Relaxed structures from a DFT study of interstitial S at the basal ⟨a⟩ edge dislocation in Ru (P63/mmc)

They can include metastable forms and reference structures, such as a clean host or a free molecule. Learned potentials proposed many of the starting structures, and made any amorphous part.

The defect in the perfect supercell (Ru256S), relaxed in PBEsol with the first 20 atoms held:
257
Lattice="21.528 0 0 10.764 16.9908 0 0 0 9.3219" pbc="T T T"
Ru 12.11 2.124 0.775
Ru 12.11 6.372 0.775
Ru 22.874 14.867 0.775
Ru 21.528 12.743 1.555
Ru 24.219 12.743 1.555
Ru 10.764 6.372 3.106
Ru 13.455 6.372 3.106
Ru 12.11 0 3.886
Ru 12.11 4.248 3.886
Ru 22.874 12.743 3.886
Ru 12.11 2.124 5.436
Ru 12.11 6.372 5.436
Ru 22.874 14.867 5.436
Ru 21.528 12.743 6.216
Ru 24.219 12.743 6.216
Ru 10.764 6.372 7.767
Ru 13.455 6.372 7.767
Ru 12.11 0 8.547
Ru 12.11 4.248 8.547
Ru 22.874 12.743 8.547
Ru 22.873 2.234 0.595
Ru 4.092 2.149 0.753
Ru 6.752 2.129 0.778
Ru 9.431 2.126 0.775
Ru 14.788 2.126 0.775
Ru 17.468 2.128 0.778
Ru 20.128 2.148 0.753
Ru 4.046 6.383 0.773
Ru 6.733 6.376 0.775
Ru 9.421 6.371 0.776
Ru 14.797 6.371 0.776
Ru 17.486 6.376 0.775
Ru 20.172 6.384 0.772
Ru 22.874 6.383 0.772
Ru 6.725 10.616 0.774
Ru 9.416 10.61 0.776
Ru 12.11 10.611 0.779
Ru 14.803 10.609 0.776
Ru 17.495 10.616 0.775
Ru 20.184 10.624 0.774
Ru 22.873 10.625 0.775
Ru 25.563 10.624 0.775
Ru 9.369 14.788 0.759
Ru 12.11 14.833 0.77
Ru 14.847 14.789 0.76
Ru 17.513 14.857 0.774
Ru 20.192 14.866 0.774
Ru 25.554 14.864 0.774
Ru 28.234 14.857 0.774
Ru 13.682 16.882 1.442
Ru 32.069 16.88 1.438
Ru 5.435 -0.001 1.549
Ru 21.51 4.288 1.547
Ru 24.238 4.286 1.547
Ru 29.553 16.988 1.549
Ru 8.101 -0.002 1.555
Ru 10.771 -0.001 1.556
Ru 13.449 0.001 1.555
Ru 10.768 4.249 1.557
Ru 13.451 4.249 1.556
Ru 5.401 4.263 1.555
Ru 8.085 4.251 1.558
Ru 16.136 4.25 1.556
Ru 18.82 4.262 1.554
Ru 8.075 8.494 1.556
Ru 10.764 8.489 1.556
Ru 13.456 8.49 1.556
Ru 16.146 8.494 1.556
Ru 18.837 8.501 1.554
Ru 21.529 8.502 1.556
Ru 24.22 8.502 1.556
Ru 26.911 8.501 1.553
Ru 10.761 12.733 1.557
Ru 13.46 12.732 1.556
Ru 16.164 12.725 1.562
Ru 18.845 12.739 1.555
Ru 26.904 12.739 1.555
Ru 29.583 12.724 1.563
Ru 26.883 16.988 1.554
S 1.346 0.979 2.327
Ru 5.41 2.129 3.114
Ru 8.097 2.127 3.106
Ru 10.769 2.124 3.106
Ru 13.45 2.125 3.106
Ru 16.123 2.126 3.105
Ru 18.806 2.128 3.115
Ru 5.396 6.388 3.101
Ru 8.079 6.376 3.106
Ru 16.14 6.375 3.106
Ru 18.823 6.387 3.102
Ru 21.523 6.383 3.108
Ru 24.223 6.383 3.106
Ru 8.072 10.612 3.11
Ru 10.764 10.613 3.107
Ru 13.454 10.613 3.106
Ru 16.146 10.612 3.11
Ru 18.838 10.62 3.106
Ru 21.528 10.625 3.106
Ru 24.219 10.625 3.106
Ru 26.908 10.62 3.106
Ru 10.748 14.831 3.117
Ru 13.472 14.83 3.116
Ru 16.165 14.853 3.109
Ru 18.849 14.865 3.104
Ru 21.532 14.865 3.105
Ru 24.216 14.865 3.104
Ru 26.898 14.865 3.104
Ru 29.581 14.852 3.109
Ru 2.857 2.225 3.197
Ru 21.361 2.222 3.195
Ru 6.75 -0.001 3.882
Ru 9.431 -0.001 3.886
Ru 14.79 -0.001 3.886
Ru 14.793 4.249 3.887
Ru 4.078 4.318 3.902
Ru 6.745 4.256 3.886
Ru 9.428 4.251 3.887
Ru 17.475 4.256 3.886
Ru 20.145 4.316 3.9
Ru 22.874 4.285 3.898
Ru 6.73 8.498 3.888
Ru 9.42 8.491 3.887
Ru 12.11 8.489 3.887
Ru 14.8 8.491 3.887
Ru 17.489 8.498 3.887
Ru 20.181 8.506 3.886
Ru 22.874 8.503 3.884
Ru 25.567 8.505 3.886
Ru 9.411 12.735 3.889
Ru 12.11 12.733 3.89
Ru 14.81 12.735 3.89
Ru 17.499 12.738 3.886
Ru 20.186 12.744 3.886
Ru 25.563 12.745 3.886
Ru 28.249 12.738 3.886
Ru 14.854 16.97 3.91
Ru 28.234 16.988 3.882
Ru 30.895 16.969 3.91
Ru 12.111 16.878 4.131
Ru 4.069 2.129 5.437
Ru 6.748 2.128 5.436
Ru 9.427 2.125 5.436
Ru 14.791 2.124 5.437
Ru 17.471 2.128 5.436
Ru 20.151 2.13 5.437
Ru 6.734 6.377 5.438
Ru 9.421 6.371 5.437
Ru 14.799 6.371 5.437
Ru 17.485 6.376 5.437
Ru 20.176 6.389 5.443
Ru 22.873 6.387 5.44
Ru 25.571 6.39 5.443
Ru 6.725 10.618 5.437
Ru 9.416 10.61 5.435
Ru 12.11 10.608 5.437
Ru 14.803 10.61 5.436
Ru 17.494 10.618 5.436
Ru 20.182 10.624 5.436
Ru 22.874 10.629 5.435
Ru 25.564 10.623 5.435
Ru 14.814 14.852 5.444
Ru 17.503 14.864 5.432
Ru 20.188 14.867 5.436
Ru 25.558 14.866 5.435
Ru 28.244 14.863 5.433
Ru 30.932 14.851 5.445
Ru 22.873 2.148 5.479
Ru 12.11 14.789 5.489
Ru 8.087 0 6.216
Ru 10.77 0 6.216
Ru 13.452 -0.001 6.216
Ru 16.134 -0.001 6.215
Ru 8.083 4.249 6.218
Ru 10.768 4.249 6.217
Ru 13.452 4.249 6.216
Ru 16.138 4.25 6.218
Ru 2.703 4.268 6.214
Ru 5.397 4.256 6.221
Ru 18.824 4.256 6.219
Ru 21.517 4.268 6.215
Ru 5.386 8.501 6.217
Ru 8.075 8.493 6.217
Ru 10.765 8.491 6.217
Ru 13.456 8.491 6.217
Ru 16.146 8.493 6.217
Ru 18.835 8.501 6.218
Ru 21.53 8.507 6.214
Ru 24.219 8.506 6.215
Ru 10.752 12.722 6.225
Ru 13.468 12.722 6.226
Ru 16.155 12.736 6.215
Ru 18.842 12.742 6.216
Ru 26.905 12.742 6.217
Ru 29.594 12.735 6.216
Ru 13.478 16.988 6.244
Ru 16.172 16.988 6.212
Ru 29.578 16.987 6.211
Ru 32.27 16.988 6.244
Ru 2.705 2.131 7.76
Ru 5.404 2.13 7.768
Ru 8.085 2.126 7.767
Ru 10.768 2.125 7.766
Ru 13.45 2.124 7.766
Ru 16.134 2.125 7.766
Ru 18.814 2.129 7.768
Ru 21.515 2.13 7.76
Ru 5.389 6.379 7.768
Ru 8.078 6.373 7.767
Ru 16.142 6.372 7.767
Ru 18.829 6.378 7.768
Ru 21.518 6.39 7.761
Ru 24.229 6.391 7.761
Ru 8.069 10.612 7.766
Ru 10.765 10.607 7.77
Ru 13.452 10.607 7.77
Ru 16.149 10.613 7.765
Ru 18.838 10.62 7.767
Ru 21.528 10.624 7.766
Ru 24.219 10.624 7.766
Ru 26.908 10.62 7.767
Ru 10.752 14.845 7.775
Ru 13.467 14.845 7.774
Ru 16.164 14.857 7.762
Ru 18.847 14.865 7.764
Ru 21.533 14.866 7.766
Ru 24.215 14.865 7.765
Ru 26.899 14.865 7.765
Ru 29.582 14.857 7.761
Ru 9.43 0 8.545
Ru 14.791 -0.001 8.546
Ru 9.425 4.25 8.547
Ru 14.796 4.248 8.547
Ru 4.05 4.264 8.541
Ru 6.739 4.253 8.55
Ru 17.481 4.252 8.55
Ru 20.171 4.263 8.541
Ru 22.874 4.321 8.504
Ru 6.73 8.496 8.547
Ru 9.419 8.491 8.549
Ru 12.11 8.486 8.548
Ru 14.802 8.49 8.548
Ru 17.491 8.496 8.547
Ru 20.181 8.504 8.547
Ru 22.874 8.508 8.547
Ru 25.567 8.504 8.548
Ru 9.412 12.722 8.538
Ru 12.11 12.731 8.548
Ru 14.809 12.722 8.538
Ru 17.5 12.737 8.546
Ru 20.186 12.744 8.546
Ru 25.562 12.743 8.546
Ru 28.248 12.736 8.545
Ru 12.111 16.969 8.516
Ru 14.843 16.986 8.538
Ru 17.516 16.988 8.545
Ru 28.232 16.988 8.545
Ru 30.903 16.987 8.538

The defect in the perfect supercell (Ru256S), relaxed in PBEsol with the first 20 atoms held:
257
Lattice="21.528 0 0 10.764 16.9908 0 0 0 9.3219" pbc="T T T"
Ru 12.11 2.124 0.775
Ru 12.11 6.372 0.775
Ru 22.874 14.867 0.775
Ru 21.528 12.743 1.555
Ru 24.219 12.743 1.555
Ru 10.764 6.372 3.106
Ru 13.455 6.372 3.106
Ru 12.11 0 3.886
Ru 12.11 4.248 3.886
Ru 22.874 12.743 3.886
Ru 12.11 2.124 5.436
Ru 12.11 6.372 5.436
Ru 22.874 14.867 5.436
Ru 21.528 12.743 6.216
Ru 24.219 12.743 6.216
Ru 10.764 6.372 7.767
Ru 13.455 6.372 7.767
Ru 12.11 0 8.547
Ru 12.11 4.248 8.547
Ru 22.874 12.743 8.547
Ru 22.874 2.239 0.55
Ru 4.09 2.149 0.754
Ru 6.75 2.129 0.78
Ru 9.43 2.126 0.776
Ru 14.79 2.126 0.776
Ru 17.47 2.127 0.781
Ru 20.131 2.148 0.754
Ru 4.047 6.383 0.774
Ru 6.735 6.378 0.777
Ru 9.421 6.371 0.776
Ru 14.798 6.371 0.776
Ru 17.486 6.378 0.777
Ru 20.174 6.383 0.774
Ru 22.875 6.385 0.773
Ru 6.726 10.618 0.775
Ru 9.418 10.611 0.777
Ru 12.111 10.612 0.779
Ru 14.803 10.609 0.777
Ru 17.495 10.618 0.776
Ru 20.184 10.626 0.775
Ru 22.874 10.627 0.775
Ru 25.564 10.626 0.775
Ru 9.376 14.795 0.761
Ru 12.111 14.831 0.767
Ru 14.842 14.796 0.762
Ru 17.51 14.86 0.776
Ru 20.191 14.867 0.775
Ru 25.556 14.865 0.775
Ru 28.238 14.86 0.776
Ru 21.512 4.289 1.548
Ru 24.238 4.288 1.547
Ru 13.639 16.89 1.462
Ru 32.113 16.888 1.459
Ru 16.183 16.989 1.549
Ru 29.57 16.987 1.55
Ru 8.098 -0.001 1.557
Ru 10.771 0 1.556
Ru 13.451 0.001 1.556
Ru 16.123 -0.002 1.556
Ru 10.768 4.25 1.558
Ru 13.452 4.25 1.557
Ru 5.402 4.264 1.555
Ru 8.086 4.252 1.559
Ru 16.136 4.251 1.558
Ru 18.82 4.264 1.555
Ru 8.076 8.496 1.557
Ru 10.765 8.49 1.556
Ru 13.456 8.49 1.556
Ru 16.146 8.495 1.557
Ru 18.838 8.504 1.554
Ru 21.53 8.504 1.557
Ru 24.221 8.504 1.557
Ru 26.912 8.504 1.554
Ru 10.762 12.733 1.558
Ru 13.461 12.732 1.556
Ru 16.162 12.728 1.562
Ru 18.844 12.741 1.556
Ru 26.905 12.741 1.556
Ru 29.587 12.727 1.562
S 1.347 1.101 2.334
Ru 5.425 2.129 3.115
Ru 8.1 2.128 3.108
Ru 10.77 2.124 3.106
Ru 13.449 2.125 3.106
Ru 16.121 2.127 3.108
Ru 18.793 2.127 3.115
Ru 5.401 6.392 3.101
Ru 8.08 6.377 3.107
Ru 16.14 6.376 3.107
Ru 18.821 6.391 3.102
Ru 21.524 6.385 3.108
Ru 24.224 6.385 3.107
Ru 8.073 10.614 3.11
Ru 10.765 10.613 3.107
Ru 13.455 10.613 3.107
Ru 16.147 10.614 3.11
Ru 18.838 10.622 3.107
Ru 21.528 10.626 3.107
Ru 24.22 10.627 3.107
Ru 26.91 10.622 3.107
Ru 10.747 14.829 3.117
Ru 13.474 14.828 3.117
Ru 16.164 14.854 3.109
Ru 18.849 14.866 3.106
Ru 21.532 14.866 3.105
Ru 24.216 14.866 3.105
Ru 26.9 14.866 3.105
Ru 29.584 14.854 3.109
Ru 2.9 2.235 3.218
Ru 21.319 2.233 3.214
Ru 6.752 -0.002 3.884
Ru 9.432 0 3.887
Ru 14.79 -0.001 3.887
Ru 14.792 4.25 3.888
Ru 4.085 4.327 3.905
Ru 6.749 4.259 3.889
Ru 9.43 4.252 3.888
Ru 17.473 4.259 3.889
Ru 20.14 4.326 3.903
Ru 22.874 4.286 3.896
Ru 6.732 8.5 3.889
Ru 9.421 8.492 3.888
Ru 12.111 8.49 3.888
Ru 14.8 8.491 3.888
Ru 17.489 8.5 3.888
Ru 20.182 8.508 3.887
Ru 22.875 8.505 3.884
Ru 25.568 8.507 3.887
Ru 9.411 12.733 3.89
Ru 12.111 12.733 3.891
Ru 14.812 12.732 3.891
Ru 17.498 12.74 3.887
Ru 20.186 12.745 3.886
Ru 25.564 12.745 3.887
Ru 28.251 12.74 3.888
Ru 14.855 16.969 3.911
Ru 28.234 16.988 3.885
Ru 30.895 16.968 3.911
Ru 12.111 16.88 4.086
Ru 4.078 2.13 5.444
Ru 6.751 2.129 5.439
Ru 9.428 2.125 5.438
Ru 14.791 2.125 5.439
Ru 17.47 2.129 5.439
Ru 20.145 2.131 5.444
Ru 6.736 6.38 5.439
Ru 9.422 6.372 5.438
Ru 14.798 6.372 5.438
Ru 17.485 6.379 5.439
Ru 20.176 6.394 5.446
Ru 22.874 6.388 5.439
Ru 25.572 6.394 5.447
Ru 6.727 10.621 5.438
Ru 9.417 10.612 5.437
Ru 12.111 10.608 5.438
Ru 14.803 10.611 5.437
Ru 17.493 10.62 5.438
Ru 20.182 10.626 5.437
Ru 22.874 10.63 5.436
Ru 25.566 10.626 5.436
Ru 14.814 14.853 5.445
Ru 17.503 14.865 5.434
Ru 20.188 14.868 5.437
Ru 25.559 14.866 5.437
Ru 28.246 14.864 5.435
Ru 30.934 14.852 5.445
Ru 22.874 2.148 5.472
Ru 12.111 14.793 5.484
Ru 8.086 0.001 6.218
Ru 10.77 0 6.218
Ru 13.452 0 6.217
Ru 16.136 -0.001 6.217
Ru 10.769 4.25 6.218
Ru 13.452 4.249 6.217
Ru 2.705 4.271 6.212
Ru 5.401 4.259 6.224
Ru 8.084 4.25 6.22
Ru 16.138 4.251 6.22
Ru 18.822 4.259 6.222
Ru 21.518 4.271 6.213
Ru 5.387 8.504 6.219
Ru 8.076 8.496 6.218
Ru 10.765 8.491 6.218
Ru 13.456 8.491 6.218
Ru 16.146 8.495 6.218
Ru 18.835 8.503 6.22
Ru 21.532 8.51 6.215
Ru 24.219 8.509 6.215
Ru 8.068 12.737 6.217
Ru 10.755 12.725 6.225
Ru 13.467 12.725 6.225
Ru 16.155 12.738 6.217
Ru 18.842 12.744 6.217
Ru 26.907 12.744 6.218
Ru 13.472 16.987 6.231
Ru 16.17 16.988 6.216
Ru 29.581 16.987 6.216
Ru 32.279 16.987 6.231
Ru 2.711 2.13 7.747
Ru 21.51 2.129 7.747
Ru 5.405 2.13 7.773
Ru 8.086 2.127 7.769
Ru 10.768 2.125 7.767
Ru 13.451 2.125 7.767
Ru 16.134 2.125 7.768
Ru 18.814 2.129 7.772
Ru 5.39 6.381 7.77
Ru 8.079 6.374 7.768
Ru 16.142 6.373 7.768
Ru 18.83 6.38 7.77
Ru 21.518 6.394 7.76
Ru 24.232 6.394 7.761
Ru 8.071 10.614 7.767
Ru 10.766 10.609 7.77
Ru 13.454 10.608 7.771
Ru 16.149 10.614 7.767
Ru 18.838 10.622 7.768
Ru 21.528 10.626 7.767
Ru 24.22 10.626 7.767
Ru 26.91 10.623 7.768
Ru 10.754 14.848 7.773
Ru 13.468 14.847 7.772
Ru 16.161 14.86 7.765
Ru 18.846 14.866 7.766
Ru 21.532 14.866 7.767
Ru 24.216 14.866 7.766
Ru 26.902 14.867 7.766
Ru 29.587 14.86 7.764
Ru 9.429 0.001 8.546
Ru 14.793 0 8.547
Ru 9.426 4.25 8.549
Ru 14.796 4.249 8.548
Ru 4.052 4.266 8.541
Ru 20.171 4.265 8.541
Ru 22.875 4.328 8.499
Ru 6.731 8.498 8.548
Ru 9.42 8.492 8.549
Ru 12.11 8.486 8.549
Ru 14.802 8.491 8.549
Ru 17.491 8.497 8.548
Ru 20.181 8.507 8.549
Ru 22.875 8.509 8.548
Ru 25.569 8.507 8.55
Ru 9.414 12.725 8.541
Ru 12.111 12.729 8.546
Ru 14.809 12.725 8.541
Ru 17.499 12.739 8.547
Ru 20.186 12.745 8.547
Ru 25.563 12.745 8.547
Ru 28.25 12.739 8.547
Ru 12.112 16.969 8.51
Ru 14.836 16.987 8.547
Ru 17.514 16.989 8.548
Ru 28.236 16.989 8.548
Ru 30.914 16.987 8.547
Ru 6.74 4.254 8.552
Ru 17.482 4.252 8.552

The defect in the perfect supercell (Ru256S), relaxed in PBEsol with the first 16 atoms held:
257
Lattice="21.528 0 0 10.764 16.9908 0 0 0 9.3219" pbc="T T T"
Ru 20.183 10.619 0.775
Ru 22.874 10.619 0.775
Ru 10.764 0 1.555
Ru 10.764 4.248 1.555
Ru 21.528 12.743 1.555
Ru 10.764 2.124 3.106
Ru 21.528 10.619 3.106
Ru 21.528 14.867 3.106
Ru 20.183 10.619 5.436
Ru 22.874 10.619 5.436
Ru 10.764 0 6.216
Ru 10.764 4.248 6.216
Ru 21.528 12.743 6.216
Ru 10.764 2.124 7.767
Ru 21.528 10.619 7.767
Ru 21.528 14.867 7.767
Ru 1.406 2.199 0.749
Ru 20.121 2.2 0.749
Ru 4.049 2.142 0.779
Ru 6.738 2.12 0.774
Ru 9.421 2.121 0.776
Ru 12.106 2.121 0.776
Ru 14.789 2.121 0.775
Ru 17.479 2.143 0.78
Ru 4.044 6.382 0.773
Ru 6.726 6.366 0.773
Ru 9.418 6.357 0.775
Ru 12.11 6.357 0.774
Ru 14.801 6.365 0.773
Ru 17.484 6.383 0.771
Ru 20.184 6.388 0.774
Ru 22.872 6.388 0.774
Ru 6.722 10.603 0.776
Ru 9.393 10.57 0.76
Ru 12.133 10.571 0.76
Ru 14.806 10.603 0.776
Ru 17.494 10.62 0.775
Ru 25.561 10.62 0.775
Ru 9.425 14.839 0.764
Ru 12.103 14.84 0.764
Ru 14.797 14.859 0.784
Ru 17.494 14.864 0.776
Ru 20.184 14.865 0.775
Ru 22.872 14.865 0.775
Ru 25.56 14.865 0.777
Ru 28.258 14.86 0.785
Ru 21.528 0.2 1.222
Ru 10.764 12.596 1.431
Ru 2.694 0.009 1.556
Ru 18.835 0.009 1.557
Ru 8.075 4.243 1.554
Ru 13.453 4.243 1.554
Ru 5.392 4.255 1.556
Ru 16.137 4.255 1.556
Ru 18.823 4.295 1.551
Ru 21.529 4.258 1.554
Ru 24.233 4.294 1.551
Ru 5.38 8.493 1.556
Ru 8.069 8.466 1.554
Ru 10.764 8.476 1.552
Ru 13.459 8.467 1.554
Ru 16.149 8.492 1.556
Ru 18.836 8.502 1.555
Ru 21.528 8.502 1.556
Ru 24.221 8.501 1.556
Ru 8.071 12.717 1.552
Ru 13.457 12.716 1.552
Ru 16.149 12.738 1.555
Ru 18.839 12.744 1.556
Ru 24.218 12.742 1.556
Ru 26.908 12.738 1.555
Ru 16.156 16.989 1.561
Ru 18.844 16.987 1.557
Ru 24.213 16.987 1.558
Ru 26.9 16.989 1.562
Ru 5.41 2.134 3.104
Ru 8.084 2.124 3.105
Ru 13.441 2.124 3.106
Ru 16.117 2.134 3.103
Ru 21.529 2.14 3.108
Ru 2.754 2.2 3.074
Ru 18.775 2.198 3.075
Ru 5.384 6.374 3.105
Ru 8.072 6.359 3.106
Ru 10.764 6.359 3.106
Ru 13.455 6.359 3.107
Ru 16.143 6.374 3.105
Ru 18.835 6.385 3.111
Ru 21.528 6.389 3.106
Ru 24.22 6.385 3.11
Ru 8.044 10.573 3.092
Ru 10.764 10.585 3.105
Ru 13.482 10.574 3.093
Ru 16.154 10.613 3.106
Ru 18.842 10.62 3.106
Ru 24.214 10.62 3.106
Ru 26.902 10.613 3.106
Ru 10.761 14.324 3.106
Ru 13.464 14.839 3.114
Ru 29.591 14.837 3.115
Ru 16.158 14.857 3.106
Ru 18.845 14.864 3.107
Ru 24.211 14.863 3.106
Ru 26.898 14.856 3.105
S 10.769 16.357 3.112
Ru 6.757 -0.001 3.886
Ru 6.734 4.247 3.888
Ru 9.421 4.243 3.886
Ru 12.107 4.244 3.886
Ru 14.794 4.247 3.886
Ru 4.056 4.266 3.891
Ru 17.474 4.266 3.89
Ru 20.18 4.257 3.886
Ru 22.877 4.256 3.887
Ru 6.721 8.48 3.889
Ru 9.414 8.477 3.887
Ru 12.114 8.477 3.887
Ru 14.808 8.48 3.888
Ru 17.493 8.499 3.886
Ru 20.184 8.502 3.885
Ru 22.872 8.501 3.885
Ru 25.564 8.499 3.887
Ru 9.31 12.596 3.945
Ru 12.217 12.6 3.945
Ru 14.818 12.73 3.881
Ru 17.505 12.739 3.885
Ru 20.188 12.743 3.885
Ru 22.87 12.742 3.886
Ru 25.551 12.739 3.886
Ru 28.238 12.73 3.882
Ru 14.88 16.985 3.862
Ru 20.19 16.986 3.885
Ru 22.868 16.987 3.885
Ru 25.537 16.988 3.886
Ru 28.178 16.984 3.861
Ru 1.646 0.2 4.047
Ru 19.886 0.197 4.043
Ru 4.057 2.141 5.437
Ru 6.734 2.122 5.437
Ru 9.421 2.121 5.436
Ru 12.105 2.12 5.436
Ru 14.792 2.123 5.437
Ru 17.469 2.14 5.437
Ru 6.727 6.364 5.438
Ru 9.416 6.357 5.437
Ru 12.112 6.358 5.436
Ru 14.8 6.364 5.437
Ru 17.487 6.383 5.437
Ru 20.177 6.389 5.434
Ru 22.878 6.388 5.434
Ru 25.568 6.384 5.438
Ru 6.719 10.608 5.436
Ru 14.807 10.608 5.435
Ru 17.492 10.622 5.436
Ru 25.563 10.621 5.436
Ru 9.402 14.838 5.431
Ru 12.125 14.838 5.43
Ru 14.809 14.863 5.433
Ru 17.5 14.863 5.436
Ru 20.184 14.866 5.436
Ru 22.872 14.865 5.438
Ru 25.555 14.864 5.439
Ru 28.246 14.863 5.434
Ru 20.177 2.197 5.498
Ru 22.878 2.199 5.499
Ru 9.415 10.572 5.464
Ru 12.112 10.572 5.464
Ru 21.528 0.011 6.193
Ru 8.076 4.241 6.217
Ru 13.453 4.241 6.217
Ru 2.707 4.27 6.223
Ru 5.391 4.251 6.218
Ru 16.139 4.252 6.219
Ru 18.821 4.27 6.222
Ru 21.529 4.296 6.222
Ru 5.381 8.495 6.218
Ru 8.066 8.476 6.219
Ru 10.764 8.463 6.219
Ru 13.463 8.476 6.219
Ru 16.147 8.495 6.218
Ru 18.836 8.504 6.216
Ru 21.529 8.504 6.217
Ru 24.22 8.504 6.217
Ru 8.062 12.727 6.222
Ru 10.763 12.72 6.211
Ru 13.466 12.728 6.222
Ru 16.151 12.744 6.218
Ru 18.841 12.742 6.218
Ru 24.216 12.742 6.218
Ru 26.905 12.744 6.218
Ru 16.166 16.988 6.223
Ru 18.845 16.989 6.219
Ru 24.211 16.989 6.219
Ru 26.891 16.988 6.222
Ru 13.49 16.987 6.267
Ru 29.569 16.987 6.265
Ru 2.717 2.147 7.769
Ru 5.395 2.124 7.765
Ru 8.079 2.12 7.767
Ru 13.448 2.12 7.767
Ru 16.134 2.123 7.765
Ru 18.811 2.147 7.769
Ru 21.528 2.153 7.762
Ru 5.384 6.373 7.766
Ru 8.071 6.36 7.767
Ru 10.764 6.354 7.768
Ru 13.456 6.36 7.768
Ru 16.143 6.373 7.767
Ru 18.83 6.386 7.766
Ru 21.529 6.395 7.77
Ru 24.222 6.386 7.767
Ru 8.065 10.602 7.766
Ru 10.764 10.594 7.766
Ru 13.463 10.603 7.766
Ru 16.149 10.618 7.766
Ru 18.838 10.623 7.767
Ru 24.217 10.623 7.767
Ru 26.907 10.618 7.765
Ru 10.764 14.864 7.754
Ru 13.463 14.851 7.768
Ru 16.153 14.864 7.772
Ru 18.841 14.865 7.767
Ru 24.213 14.865 7.767
Ru 26.903 14.865 7.771
Ru 29.591 14.851 7.768
Ru 6.731 4.242 8.548
Ru 9.419 4.239 8.547
Ru 12.109 4.239 8.547
Ru 14.797 4.241 8.547
Ru 4.047 4.261 8.547
Ru 17.481 4.26 8.546
Ru 20.177 4.276 8.536
Ru 22.879 4.276 8.537
Ru 6.725 8.486 8.546
Ru 9.417 8.469 8.542
Ru 12.112 8.47 8.541
Ru 14.804 8.487 8.547
Ru 17.491 8.503 8.546
Ru 20.181 8.505 8.547
Ru 22.876 8.506 8.547
Ru 25.566 8.502 8.547
Ru 9.408 12.726 8.536
Ru 12.12 12.726 8.535
Ru 17.498 12.743 8.546
Ru 20.185 12.743 8.547
Ru 22.873 12.742 8.547
Ru 25.56 12.742 8.546
Ru 12.173 16.986 8.503
Ru 17.507 16.989 8.545
Ru 20.187 16.988 8.547
Ru 22.87 16.988 8.547
Ru 25.551 16.989 8.545
Ru 30.883 16.985 8.502
Ru 4.054 -0.001 8.564
Ru 17.474 -0.001 8.562
Ru 14.81 12.736 8.557
Ru 28.247 12.736 8.556
